Relaxed point defects in CsAlTe2 (C2/c)

Each is one defect in a periodic cell, named by the atoms that it adds and removes. Nearby atoms may have rearranged, and its site needn't be the most stable one. Unless it was free, the lattice is the bulk crystal's, which may come from another functional.

One Te vacancy (Al12Cs12Te23, charge +2), relaxed in r2SCAN+rVV10:
47
Lattice="0 13.2484 0 1.2626 6.6242 -11.9278 -12.1523 6.6242 0.075" pbc="T T T"
Te -1.604 14.801 -11.351
Te -5.531 21.317 -11.232
Al -3.533 13.241 -10.48
Cs 0.561 11.608 -10.428
Cs -3.731 17.991 -10.369
Cs -7.312 11.304 -10.298
Al 0.221 19.414 -10.3
Al -7.505 19.84 -10.327
Te -1.2 8.134 -9.64
Te -5.561 14.664 -9.586
Te -9.454 21.383 -9.466
Te -2.889 11.773 -8.408
Te -10.744 11.826 -8.237
Te -6.907 18.432 -8.198
Al -4.834 13.285 -7.465
Cs -0.744 15.047 -7.483
Al -0.606 6.749 -7.406
Cs -4.784 8.422 -7.418
Al -8.849 19.967 -7.342
Cs -8.73 15.139 -7.24
Te -2.531 18.431 -6.626
Te -6.724 11.751 -6.484
Te -10.793 18.45 -6.414
Te -4.188 14.776 -5.405
Te -8.226 8.201 -5.252
Te -0.034 8.18 -5.329
Cs -2.239 11.421 -4.657
Al -1.996 6.622 -4.484
Cs -6.027 18.103 -4.475
Al -6.089 13.242 -4.42
Al -10.105 19.903 -4.372
Cs -10.129 11.497 -4.304
Te -3.971 8.114 -3.639
Te -0.023 14.723 -3.504
Te -8.013 14.753 -3.456
Te -1.422 5.164 -2.382
Te -5.42 11.8 -2.329
Te -9.443 18.437 -2.202
Al -11.663 19.524 -1.79
Al -3.389 6.68 -1.523
Cs -7.244 8.493 -1.508
Cs -3.52 15.104 -1.541
Al -7.406 13.24 -1.401
Cs -11.389 14.948 -1.4
Te -5.347 5.157 -0.655
Te -1.322 11.594 -0.611
Te -9.324 11.678 -0.458

One Te vacancy (Al12Cs12Te23, charge -2), relaxed in r2SCAN+rVV10:
47
Lattice="0 13.2484 0 1.2626 6.6242 -11.9278 -12.1523 6.6242 0.075" pbc="T T T"
Te -1.552 14.679 -11.34
Te -5.568 21.319 -11.284
Cs 0.635 11.433 -10.493
Al -10.86 13.276 -10.463
Cs -3.117 18.191 -10.466
Al -3.485 13.155 -10.423
Al -7.498 19.781 -10.361
Cs -7.651 11.38 -10.332
Te -0.901 8.117 -9.565
Te -5.431 14.702 -9.552
Te -9.476 21.266 -9.503
Te -2.842 11.771 -8.285
Te -6.851 18.364 -8.261
Te -10.902 11.517 -8.002
Cs -9.007 14.917 -7.552
Cs -0.825 15.046 -7.56
Al -0.602 6.561 -7.487
Cs -4.708 8.438 -7.47
Al -4.81 13.286 -7.418
Al -8.825 19.868 -7.362
Te -2.745 18.453 -6.645
Te -6.73 11.737 -6.532
Te -10.691 18.295 -6.438
Te -8.227 8.12 -5.31
Te -0.171 8.094 -5.337
Te -4.255 14.769 -5.324
Al -2.109 6.565 -4.507
Al -6.165 13.215 -4.442
Cs -6.34 18.045 -4.373
Al -10.259 19.915 -4.362
Cs -10.247 11.357 -4.332
Cs -2.03 11.446 -4.345
Te -0.165 14.744 -3.937
Te -4.094 8.04 -3.595
Te -8.168 14.67 -3.554
Te -1.465 5.121 -2.4
Te -5.509 11.786 -2.335
Te -9.615 18.709 -2.15
Al -3.431 6.599 -1.503
Al -7.486 13.257 -1.451
Cs -7.437 8.461 -1.427
Cs -3.188 14.965 -1.431
Cs -11.488 15.202 -1.448
Al -11.583 7.273 -1.146
Te -5.345 5.053 -0.577
Te -1.217 11.769 -0.607
Te -9.429 11.727 -0.536

One Te vacancy (Al12Cs12Te23, charge +1, atomic moments summing to 0.4 μB), relaxed in r2SCAN+rVV10:
47
Lattice="0 13.2484 0 1.2626 6.6242 -11.9278 -12.1523 6.6242 0.075" pbc="T T T"
Te -1.602 14.75 -11.323
Te -5.55 21.314 -11.232
Al 0.551 6.337 -10.692
Al -3.534 13.202 -10.465
Cs 0.552 11.582 -10.431
Cs -3.594 18.045 -10.38
Cs -7.358 11.32 -10.302
Al -7.511 19.82 -10.319
Te -1.108 8.126 -9.782
Te -5.529 14.682 -9.585
Te -9.462 21.344 -9.445
Te -2.878 11.776 -8.364
Te -10.729 11.867 -8.426
Te -6.899 18.434 -8.179
Al -0.566 6.734 -7.585
Al -4.836 13.287 -7.458
Cs -4.747 8.428 -7.427
Cs -0.691 15.065 -7.435
Cs -8.764 15.114 -7.277
Al -8.862 19.946 -7.298
Te -2.505 18.444 -6.695
Te -6.723 11.74 -6.49
Te -10.79 18.444 -6.329
Te -0.053 8.155 -5.441
Te -4.201 14.778 -5.395
Te -8.277 8.155 -5.19
Cs -2.132 11.471 -4.564
Al -1.987 6.616 -4.539
Cs -10.18 11.474 -4.373
Al -6.106 13.236 -4.426
Cs -6.098 18.099 -4.434
Al -10.177 19.881 -4.215
Te -3.964 8.104 -3.662
Te -8.037 14.746 -3.469
Te -0.001 14.725 -3.315
Te -1.428 5.179 -2.409
Te -5.457 11.793 -2.333
Te -9.543 18.461 -2.056
Al -3.389 6.681 -1.53
Cs -7.283 8.475 -1.484
Cs -3.49 15.073 -1.549
Al -7.431 13.243 -1.405
Cs -11.406 14.996 -1.437
Al -11.719 19.662 -1.308
Te -5.329 5.134 -0.659
Te -1.536 11.452 -0.716
Te -9.353 11.688 -0.467

One Te vacancy (Al12Cs12Te23, charge -1, atomic moments summing to 0.4 μB), relaxed in r2SCAN+rVV10:
47
Lattice="0 13.2484 0 1.2626 6.6242 -11.9278 -12.1523 6.6242 0.075" pbc="T T T"
Te -1.555 14.716 -11.317
Te -5.595 21.324 -11.284
Al 1.048 6.577 -10.628
Cs 0.62 11.463 -10.456
Al -3.483 13.179 -10.431
Cs -3.321 18.13 -10.426
Cs -7.596 11.412 -10.34
Al -7.506 19.78 -10.349
Te -0.982 8.114 -9.634
Te -5.459 14.701 -9.567
Te -9.458 21.291 -9.478
Te -2.842 11.788 -8.3
Te -10.886 11.621 -8.164
Te -6.86 18.371 -8.237
Al -0.62 6.605 -7.522
Cs -4.706 8.43 -7.468
Cs -8.952 14.985 -7.541
Al -4.812 13.302 -7.431
Cs -0.731 15.054 -7.445
Al -8.82 19.894 -7.339
Te -2.686 18.426 -6.64
Te -6.725 11.753 -6.534
Te -10.712 18.348 -6.409
Te -0.159 8.112 -5.384
Te -8.218 8.13 -5.273
Te -4.243 14.79 -5.343
Al -2.079 6.576 -4.509
Cs -10.213 11.414 -4.395
Cs -2.054 11.479 -4.427
Al -6.153 13.229 -4.443
Cs -6.239 18.068 -4.393
Al -10.207 19.902 -4.31
Te -0.041 14.772 -3.685
Te -4.054 8.062 -3.607
Te -8.138 14.699 -3.539
Te -1.444 5.154 -2.385
Te -5.516 11.776 -2.352
Te -9.58 18.61 -2.125
Al -3.408 6.639 -1.496
Cs -7.397 8.441 -1.452
Cs -3.292 14.983 -1.464
Al -7.486 13.243 -1.449
Cs -11.473 15.124 -1.439
Al -11.601 20.179 -1.134
Te -1.352 11.667 -0.654
Te -5.325 5.077 -0.589
Te -9.406 11.687 -0.509

One Al vacancy (Al11Cs12Te24, charge -3), relaxed in r2SCAN+rVV10:
47
Lattice="0 13.2484 0 1.2626 6.6242 -11.9278 -12.1523 6.6242 0.075" pbc="T T T"
Te -9.531 14.89 -11.465
Te -1.484 14.692 -11.292
Te -5.634 21.483 -11.285
Cs 0.577 11.315 -10.432
Cs -7.99 11.557 -10.361
Al -3.457 13.222 -10.383
Cs -3.026 18.192 -10.426
Al -7.508 19.864 -10.411
Te -5.383 14.795 -9.527
Te -9.527 21.283 -9.521
Te -1.461 8.247 -9.356
Te -6.855 18.404 -8.33
Te -2.825 11.855 -8.247
Te -10.981 11.596 -7.999
Cs -9.097 14.925 -7.677
Al -0.691 6.631 -7.548
Cs -4.727 8.465 -7.453
Al -4.76 13.391 -7.4
Cs -0.738 15.073 -7.395
Al -8.824 19.881 -7.42
Te -6.684 11.813 -6.549
Te -10.718 18.325 -6.499
Te -2.765 18.408 -6.544
Te -8.191 8.092 -5.336
Te -0.149 8.077 -5.294
Te -4.156 14.782 -5.248
Al -2.089 6.57 -4.477
Cs -2.097 11.407 -4.472
Cs -10.182 11.406 -4.361
Al -6.109 13.247 -4.431
Cs -6.134 18.063 -4.439
Al -10.134 19.806 -4.388
Te 0.035 14.644 -3.668
Te -8.101 14.745 -3.642
Te -4.071 8.064 -3.543
Te -1.463 5.12 -2.354
Te -5.488 11.87 -2.285
Te -9.423 18.431 -2.307
Al -3.4 6.631 -1.452
Al -7.463 13.404 -1.467
Cs -11.436 15.057 -1.482
Cs -7.458 8.46 -1.412
Al -11.531 19.861 -1.324
Cs -3.059 14.928 -1.2
Te -1.211 11.559 -0.827
Te -9.359 11.827 -0.599
Te -5.32 5.101 -0.527

One Al vacancy (Al11Cs12Te24, charge -2, atomic moments summing to 0.5 μB), relaxed in r2SCAN+rVV10:
47
Lattice="0 13.2484 0 1.2626 6.6242 -11.9278 -12.1523 6.6242 0.075" pbc="T T T"
Te -1.588 14.744 -11.344
Te -10.008 14.832 -11.303
Te -5.591 21.43 -11.268
Cs 0.572 11.561 -10.439
Al -3.508 13.202 -10.449
Cs -3.087 18.24 -10.436
Cs -7.923 11.583 -10.341
Al -7.477 19.84 -10.349
Te -0.972 8.191 -9.496
Te -5.452 14.731 -9.543
Te -9.449 21.326 -9.471
Te -2.828 11.804 -8.34
Te -6.824 18.399 -8.265
Te -10.843 11.534 -7.934
Cs -9.001 14.945 -7.554
Al -0.528 6.564 -7.502
Cs -4.65 8.455 -7.5
Al -4.782 13.314 -7.43
Cs -0.749 15.062 -7.414
Al -8.791 19.902 -7.366
Te -2.707 18.465 -6.633
Te -6.674 11.752 -6.521
Te -10.697 18.351 -6.45
Te -8.174 8.12 -5.284
Te -0.146 8.113 -5.319
Te -4.181 14.771 -5.319
Cs -2.116 11.423 -4.552
Al -2.092 6.603 -4.509
Al -6.108 13.229 -4.429
Cs -6.146 18.058 -4.437
Al -10.13 19.856 -4.355
Cs -10.158 11.417 -4.286
Te -4.092 8.074 -3.61
Te -8.082 14.733 -3.574
Te 0.032 14.699 -3.637
Te -1.478 5.149 -2.391
Te -5.492 11.817 -2.302
Te -9.471 18.518 -2.212
Al -3.435 6.652 -1.509
Cs -11.421 15.064 -1.461
Cs -7.475 8.471 -1.391
Al -7.447 13.33 -1.436
Al -11.684 19.811 -1.361
Cs -3.176 14.958 -1.318
Te -1.331 11.498 -0.901
Te -5.358 5.101 -0.603
Te -9.358 11.77 -0.515

One interstitial Te atom (Al12Cs12Te25, charge -2), relaxed in r2SCAN+rVV10:
49
Lattice="0 13.2484 0 1.2626 6.6242 -11.9278 -12.1523 6.6242 0.075" pbc="T T T"
Te -9.5 14.738 -11.353
Te -1.597 14.782 -11.245
Te -5.527 21.344 -11.219
Al 0.67 6.615 -10.514
Cs 0.621 11.388 -10.399
Cs -7.54 11.491 -10.374
Al -3.524 13.233 -10.392
Cs -3.368 18.141 -10.431
Al -7.474 19.783 -10.359
Te -1.177 8.077 -9.474
Te -5.442 14.79 -9.503
Te -9.392 21.32 -9.477
Te -10.881 11.686 -8.484
Te -2.899 11.744 -8.318
Te -7.028 18.203 -8.34
Cs -0.617 14.739 -7.681
Cs -5.21 8.784 -7.541
Al -4.723 13.409 -7.406
Cs -9.145 14.963 -7.423
Al -8.856 19.795 -7.393
Al -0.759 6.245 -7.267
Te -3.391 19.07 -6.91
Te -6.76 12.021 -6.529
Te -10.797 18.303 -6.452
Te -0.558 4.178 -5.502
Te -0.194 8.065 -5.358
Te -8.165 7.941 -5.279
Te -3.973 14.787 -5.306
Al -1.995 6.237 -4.583
Cs -2.057 11.372 -4.456
Al -5.984 13.371 -4.416
Cs -5.96 18.068 -4.434
Al -10.141 19.727 -4.336
Cs -9.525 11.393 -4.214
Te -3.937 8.039 -3.55
Te 0.116 14.625 -3.519
Te -7.926 14.874 -3.51
Te -5.474 11.818 -2.351
Te -9.444 18.261 -2.273
Te -1.56 5.156 -2.113
Cs -7.359 8.418 -1.485
Cs -11.623 14.975 -1.533
Al -3.484 6.69 -1.404
Al -7.397 13.359 -1.437
Al -11.414 19.778 -1.417
Cs -3.297 15.055 -1.348
Te -1.273 11.711 -0.65
Te -9.347 11.811 -0.578
Te -5.464 5.155 -0.521

One interstitial Te atom (Al12Cs12Te25, charge -1, atomic moments summing to 0.6 μB), relaxed in r2SCAN+rVV10:
49
Lattice="0 13.2484 0 1.2626 6.6242 -11.9278 -12.1523 6.6242 0.075" pbc="T T T"
Te -5.687 21.439 -11.39
Te -9.616 14.744 -11.237
Te -1.662 14.927 -11.092
Cs -3.689 18.088 -10.824
Al 0.589 6.561 -10.473
Al -3.497 13.205 -10.394
Al -7.527 19.801 -10.428
Cs -7.663 11.401 -10.331
Cs 0.542 11.389 -10.121
Te -1.404 8.076 -9.738
Te -5.598 14.567 -9.616
Te -9.512 21.259 -9.475
Te -6.943 18.312 -8.361
Te -2.879 11.723 -8.313
Te -11.012 11.755 -8.273
Al -0.957 6.565 -7.604
Cs -4.828 8.461 -7.525
Al -4.92 13.156 -7.517
Cs -8.877 14.967 -7.414
Cs -0.804 15.095 -7.431
Te -3.122 18.457 -7.361
Al -8.812 19.843 -7.383
Te -6.859 11.634 -6.599
Te -10.695 18.3 -6.377
Te -0.21 8.024 -5.518
Te -4.264 14.643 -5.494
Te -8.107 8.068 -5.324
Te -2.007 4.115 -4.641
Al -6.168 13.143 -4.576
Cs -2.025 11.421 -4.493
Cs -5.878 18.058 -4.524
Cs -10.256 11.394 -4.41
Al -9.972 19.768 -4.34
Al -1.742 6.553 -4.005
Te -8.076 14.685 -3.662
Te 0.198 14.596 -3.567
Te -3.849 8.036 -3.503
Te -5.391 11.832 -2.464
Te -9.189 18.481 -2.202
Te -0.844 5.747 -1.626
Cs -3.067 15.189 -1.598
Cs -7.182 8.419 -1.497
Al -7.393 13.278 -1.548
Al -11.307 19.835 -1.388
Al -3.2 6.801 -1.272
Cs -10.984 15.301 -1.291
Te -1.134 11.682 -0.659
Te -5.087 5.095 -0.599
Te -9.19 11.638 -0.583

One interstitial Cs atom (Al12Cs13Te24, charge +1), loosely relaxed in r2SCAN+rVV10:
49
Lattice="0 13.2484 0 1.2626 6.6242 -11.9278 -12.1523 6.6242 0.075" pbc="T T T"
Te -1.752 14.573 -11.636
Te -9.438 14.906 -11.206
Te -5.696 21.408 -11.241
Al -3.507 13.009 -10.476
Cs 0.519 11.406 -10.441
Cs -3.814 18.114 -10.431
Al 0.802 6.846 -10.3
Cs -7.544 11.415 -10.268
Al -7.569 19.829 -10.327
Te -1.373 8.069 -9.532
Te -5.344 14.601 -9.505
Te -9.572 21.238 -9.353
Cs -0.461 16.658 -9.282
Te -2.859 11.613 -8.339
Te -6.802 18.506 -8.2
Te -10.428 12.429 -7.979
Al -0.598 6.826 -7.352
Cs -4.714 8.329 -7.424
Al -4.791 13.128 -7.398
Cs -8.318 15.223 -7.234
Al -8.847 19.844 -7.238
Cs -0.912 14.296 -6.782
Te -2.396 18.267 -6.628
Te -6.664 11.57 -6.443
Te -10.619 18.152 -6.294
Te -4.287 14.656 -5.305
Te -8.274 8.081 -5.179
Te -0.209 8.182 -5.174
Al -2.063 6.478 -4.466
Al -6.181 13.091 -4.376
Cs -6.259 17.918 -4.408
Cs -10.255 11.362 -4.314
Cs -2.262 11.256 -4.168
Al -10.11 19.709 -4.231
Te -4.199 7.807 -3.731
Te -8.155 14.602 -3.526
Te 0.069 14.585 -3.404
Te -1.468 4.969 -2.408
Te -5.52 11.735 -2.233
Te -9.436 18.315 -2.119
Al -3.547 6.35 -1.661
Cs -7.309 8.348 -1.388
Al -7.491 13.269 -1.387
Cs -3.373 14.925 -1.439
Cs -11.469 14.952 -1.356
Al -11.308 19.902 -1.231
Te -5.41 4.867 -0.594
Te -9.376 11.702 -0.468
Te -1.11 11.813 -0.359

One interstitial Al atom (Al13Cs12Te24, charge +3), relaxed in r2SCAN+rVV10:
49
Lattice="0 13.2484 0 1.2626 6.6242 -11.9278 -12.1523 6.6242 0.075" pbc="T T T"
Te -1.474 14.58 -11.6
Te -9.758 14.798 -11.243
Te -5.603 21.365 -11.234
Al -3.415 13.166 -10.498
Cs 0.615 11.423 -10.434
Cs -7.507 11.512 -10.397
Cs -3.482 18.039 -10.417
Al -7.494 19.777 -10.387
Al 0.575 6.537 -10.342
Te -9.404 21.351 -9.563
Te -5.264 14.78 -9.54
Te -1.386 7.941 -9.263
Te -2.696 11.804 -8.35
Te -6.808 18.406 -8.261
Te -10.681 11.745 -8.22
Cs -0.498 14.975 -7.855
Cs -4.902 8.542 -7.512
Al -4.569 13.367 -7.494
Al -8.808 19.903 -7.475
Cs -8.679 15.085 -7.417
Al -0.415 6.57 -7.301
Te -10.762 18.344 -6.594
Te -2.42 18.116 -6.482
Te -6.464 11.939 -6.429
Te -8.29 8.207 -5.41
Te -0.012 8.025 -5.17
Te -4.171 14.932 -5.211
Al -10.192 19.888 -4.627
Al -2.062 6.63 -4.467
Cs -2.082 11.4 -4.46
Al -2.069 16.399 -4.461
Cs -9.931 11.51 -4.385
Cs -6.406 18.144 -4.44
Al -6.084 13.261 -4.223
Te -4.13 7.995 -3.757
Te -0.013 14.875 -3.719
Te -8.019 14.796 -3.459
Te -1.669 4.877 -2.449
Te -9.785 18.588 -2.412
Te -5.47 11.747 -2.245
Al -3.69 6.556 -1.623
Cs -7.543 8.46 -1.44
Al -7.458 13.274 -1.382
Cs -11.347 15.157 -1.347
Al -11.702 19.985 -1.347
Cs -3.573 14.957 -1.055
Te -5.554 5.096 -0.605
Te -9.433 11.754 -0.568
Te -1.398 11.776 -0.549

One interstitial Al atom (Al13Cs12Te24, charge +2, atomic moments summing to 0.4 μB), relaxed in r2SCAN+rVV10:
49
Lattice="0 13.2484 0 1.2626 6.6242 -11.9278 -12.1523 6.6242 0.075" pbc="T T T"
Te -1.517 14.701 -11.44
Te -5.599 21.374 -11.277
Te -9.767 14.801 -11.245
Al -3.449 13.175 -10.501
Al 0.559 6.532 -10.369
Cs 0.584 11.447 -10.388
Cs -7.516 11.469 -10.443
Cs -3.533 17.998 -10.423
Al -7.488 19.794 -10.392
Te -5.409 14.687 -9.621
Te -9.421 21.337 -9.534
Te -1.43 7.917 -9.322
Te -2.781 11.751 -8.394
Te -6.814 18.406 -8.267
Te -10.753 11.732 -8.238
Cs -0.569 14.942 -7.715
Al -4.737 13.249 -7.554
Cs -4.853 8.472 -7.488
Cs -8.688 15.061 -7.425
Al -8.799 19.906 -7.439
Al -0.481 6.581 -7.316
Te -10.745 18.354 -6.555
Te -6.635 11.794 -6.503
Te -2.435 18.158 -6.343
Te -8.262 8.179 -5.359
Te -4.196 14.798 -5.426
Te 0.01 8.137 -5.275
Al -10.182 19.886 -4.555
Cs -2.108 11.453 -4.495
Al -1.96 6.716 -4.404
Cs -10.018 11.498 -4.397
Al -6.091 13.23 -4.38
Cs -6.289 18.095 -4.438
Al -2.225 16.498 -4.185
Te -4.047 8.059 -3.684
Te -0.05 14.84 -3.687
Te -8.03 14.758 -3.53
Te -9.729 18.557 -2.368
Te -1.343 5.195 -2.304
Te -5.465 11.773 -2.321
Al -3.499 6.643 -1.55
Cs -7.48 8.447 -1.475
Al -7.441 13.277 -1.439
Cs -11.357 15.124 -1.359
Al -11.674 19.992 -1.375
Cs -3.523 14.96 -1.107
Te -5.397 5.106 -0.669
Te -9.379 11.735 -0.563
Te -1.367 11.76 -0.575

Te in place of one Cs atom (Al12Cs11Te25, charge +1), relaxed in r2SCAN+rVV10:
48
Lattice="0 13.2484 0 1.2626 6.6242 -11.9278 -12.1523 6.6242 0.075" pbc="T T T"
Te 1.147 12.886 -11.626
Te -5.683 21.41 -11.252
Te -1.346 14.484 -11.22
Te -9.729 14.819 -11.228
Al 0.562 6.577 -10.419
Cs -3.396 18.051 -10.396
Cs -7.598 11.526 -10.342
Al -3.352 12.947 -10.296
Al -7.478 19.773 -10.334
Te -1.423 8.022 -9.514
Te -5.166 14.671 -9.505
Te -9.605 21.173 -9.521
Te -10.98 11.682 -8.279
Te -6.844 18.331 -8.28
Te -2.752 11.631 -8.161
Al -0.799 6.546 -7.462
Cs -8.902 15.049 -7.513
Al -4.7 13.208 -7.358
Al -8.898 19.708 -7.367
Cs -4.728 8.364 -7.334
Cs -0.762 14.922 -7.348
Te -6.727 11.747 -6.548
Te -10.809 18.267 -6.406
Te -2.657 18.266 -6.379
Te -0.199 8.125 -5.454
Te -8.249 8.109 -5.443
Te -4.185 14.677 -5.232
Cs -10.17 11.422 -4.499
Al -2.026 6.613 -4.404
Cs -2.164 11.457 -4.356
Al -6.171 13.185 -4.432
Cs -6.146 18.043 -4.439
Al -10.146 19.843 -4.415
Te -8.125 14.75 -3.638
Te 0.047 14.713 -3.593
Te -4.012 8.056 -3.451
Te -1.389 5.068 -2.28
Te -5.701 11.78 -2.25
Te -9.362 18.598 -2.24
Cs -11.357 15.486 -1.915
Al -7.591 13.415 -1.466
Al -3.441 6.516 -1.443
Cs -3.296 15.016 -1.359
Al -11.457 19.951 -1.387
Cs -7.447 8.446 -1.345
Te -1.227 11.722 -0.607
Te -5.346 5.016 -0.523
Te -9.509 11.757 -0.531

Te in place of one Cs atom (Al12Cs11Te25, charge -1), loosely relaxed in r2SCAN+rVV10:
48
Lattice="0 13.2484 0 1.2626 6.6242 -11.9278 -12.1523 6.6242 0.075" pbc="T T T"
Te -0.897 14.067 -11.275
Te -9.557 14.709 -11.299
Te -5.506 21.381 -11.258
Te -0.44 11.244 -10.581
Al 0.643 6.62 -10.453
Cs -3.477 18.143 -10.479
Cs -7.363 11.55 -10.403
Al -7.497 19.901 -10.359
Al -2.912 12.489 -10.297
Te -4.757 14.532 -9.688
Te -1.28 8.243 -9.646
Te -9.309 21.541 -9.43
Te -6.89 18.426 -8.267
Te -11.006 11.829 -8.235
Te -2.985 11.544 -7.853
Cs -8.999 15.266 -7.551
Al -0.748 6.815 -7.483
Cs -0.892 15.014 -7.499
Al -4.805 13.329 -7.383
Al -8.859 19.96 -7.4
Cs -5.064 8.519 -7.311
Te -2.798 18.617 -6.725
Te -6.966 12.038 -6.599
Te -10.857 18.495 -6.575
Te -0.125 8.218 -5.373
Te -4.218 14.843 -5.307
Te -8.241 8.114 -5.241
Al -2.085 6.666 -4.551
Al -6.179 13.332 -4.457
Cs -10.155 11.481 -4.399
Cs -6.121 18.119 -4.429
Al -10.179 19.788 -4.42
Cs -2.048 11.482 -4.275
Te 0.045 14.681 -3.574
Te -8.107 14.814 -3.512
Te -3.97 8.125 -3.42
Te -1.396 5.037 -2.666
Te -5.509 11.83 -2.404
Te -9.542 18.323 -2.325
Al -3.28 6.423 -1.527
Cs -11.403 14.955 -1.456
Cs -7.433 8.419 -1.407
Al -7.437 13.337 -1.436
Cs -3.263 15.146 -1.446
Al -11.465 19.844 -1.416
Te -5.349 5.082 -0.646
Te -1.258 11.691 -0.539
Te -9.354 11.805 -0.515

Te in place of one Cs atom (Al12Cs11Te25, charge -3), loosely relaxed in r2SCAN+rVV10:
48
Lattice="0 13.2484 0 1.2626 6.6242 -11.9278 -12.1523 6.6242 0.075" pbc="T T T"
Te -1.809 14.934 -11.522
Te -9.777 14.836 -11.351
Te -5.781 21.27 -11.375
Al -3.516 13.252 -10.486
Al 0.546 6.642 -10.423
Cs -7.447 11.681 -10.427
Cs -3.668 18.182 -10.418
Al -7.969 19.582 -10.354
Te -10.469 18.604 -9.884
Te -5.448 14.791 -9.565
Te -1.426 8.098 -9.458
Te -8.787 21.882 -9.082
Te -2.817 11.861 -8.388
Te -10.85 11.886 -8.244
Te -6.822 18.411 -8.201
Cs -0.346 14.877 -7.886
Cs -9.062 15.311 -7.657
Al -9.147 19.653 -7.683
Cs -5.001 8.468 -7.569
Al -4.774 13.349 -7.469
Al -0.727 6.642 -7.407
Te -6.724 11.824 -6.592
Te -2.534 18.186 -6.573
Te -10.824 18.289 -6.155
Te -4.119 14.778 -5.366
Te -8.288 8.003 -5.242
Te -0.131 8.02 -5.243
Al -2.056 6.427 -4.467
Cs -10.213 11.328 -4.456
Cs -2.079 11.382 -4.515
Al -6.063 13.247 -4.504
Cs -6.3 17.996 -4.477
Al -10.156 19.82 -4.221
Te -4.099 7.929 -3.772
Te -8.102 14.647 -3.671
Te -0.069 14.652 -3.555
Te -5.273 11.829 -2.439
Te -1.437 5.147 -2.269
Te -9.578 18.305 -2.133
Al -3.456 6.639 -1.567
Cs -7.302 8.385 -1.556
Al -7.344 13.228 -1.568
Al -11.551 19.852 -1.377
Cs -3.328 15.107 -1.318
Cs -11.48 14.824 -0.9
Te -9.13 11.564 -0.765
Te -5.384 5.115 -0.636
Te -1.332 11.71 -0.531

Te in place of one Cs atom (Al12Cs11Te25, charge -2, atomic moments summing to 0.5 μB), relaxed in r2SCAN+rVV10:
48
Lattice="0 13.2484 0 1.2626 6.6242 -11.9278 -12.1523 6.6242 0.075" pbc="T T T"
Te -1.801 14.91 -11.42
Te -9.87 14.895 -11.289
Te -6.363 21.213 -11.319
Al -8.01 19.214 -10.577
Al 0.413 6.671 -10.49
Al -3.478 13.164 -10.442
Cs -3.768 18.126 -10.434
Cs -7.641 11.572 -10.334
Te -10.554 19.286 -10.32
Te -1.652 8.074 -9.638
Te -5.503 14.629 -9.548
Te -9.35 21.921 -8.691
Te -2.831 11.744 -8.345
Te -11.068 11.92 -8.308
Te -6.921 18.328 -8.288
Cs -4.989 8.374 -7.571
Cs -0.711 14.924 -7.619
Al -0.89 6.752 -7.511
Cs -8.956 15.108 -7.507
Al -4.79 13.227 -7.448
Al -8.789 19.898 -7.262
Te -2.691 18.342 -6.56
Te -6.695 11.708 -6.473
Te -10.705 18.363 -6.348
Te -0.151 8.15 -5.414
Te -4.137 14.753 -5.407
Te -7.987 7.917 -5.019
Cs -10.187 11.282 -4.613
Al -2.004 6.551 -4.479
Cs -2.047 11.432 -4.51
Al -6.045 13.243 -4.443
Cs -6.114 17.92 -4.416
Al -10.042 19.755 -4.273
Te -8.134 14.604 -3.655
Te -3.988 8.028 -3.648
Te 0.093 14.651 -3.636
Te -1.241 5.283 -2.324
Te -5.193 12.026 -2.288
Te -9.466 18.384 -2.108
Al -7.463 13.145 -1.551
Al -3.321 6.635 -1.501
Cs -3.006 15.212 -1.484
Cs -7.044 8.252 -1.443
Al -11.477 19.911 -1.38
Cs -11.345 15.041 -1.236
Te -9.064 11.21 -0.92
Te -5.201 4.983 -0.591
Te -1.27 11.721 -0.63

Te in place of one Cs atom (Al12Cs11Te25, charge -4, atomic moments summing to 0.3 μB), loosely relaxed in r2SCAN+rVV10:
48
Lattice="0 13.2484 0 1.2626 6.6242 -11.9278 -12.1523 6.6242 0.075" pbc="T T T"
Te -1.784 14.943 -11.506
Te -5.716 21.309 -11.424
Te -9.8 14.831 -11.343
Al -3.505 13.258 -10.477
Al 0.524 6.627 -10.427
Cs -7.425 11.677 -10.434
Cs -3.709 18.187 -10.441
Al -7.974 19.58 -10.352
Te -10.5 18.585 -9.864
Te -5.45 14.801 -9.575
Te -1.459 8.083 -9.477
Te -8.769 21.934 -9.051
Te -2.806 11.859 -8.374
Te -10.858 11.877 -8.251
Te -6.803 18.374 -8.172
Cs -0.285 14.846 -7.887
Cs -9.074 15.34 -7.664
Al -9.149 19.638 -7.701
Cs -5.06 8.457 -7.598
Al -4.777 13.354 -7.473
Al -0.739 6.638 -7.422
Te -6.737 11.83 -6.598
Te -2.544 18.182 -6.569
Te -10.837 18.268 -6.123
Te -4.125 14.787 -5.365
Te -0.137 8.024 -5.265
Te -8.289 8.028 -5.211
Al -2.048 6.428 -4.471
Cs -10.214 11.315 -4.461
Cs -2.095 11.387 -4.52
Al -6.072 13.254 -4.51
Cs -6.322 17.999 -4.476
Al -10.147 19.824 -4.22
Te -4.093 7.926 -3.774
Te -8.118 14.633 -3.672
Te -0.081 14.645 -3.551
Te -5.266 11.837 -2.457
Te -1.41 5.17 -2.264
Te -9.562 18.327 -2.112
Al -3.437 6.652 -1.558
Cs -7.282 8.409 -1.554
Al -7.359 13.205 -1.557
Al -11.558 19.847 -1.374
Cs -3.329 15.116 -1.33
Te -9.155 11.52 -0.811
Cs -11.407 14.819 -0.815
Te -5.357 5.117 -0.636
Te -1.349 11.705 -0.55
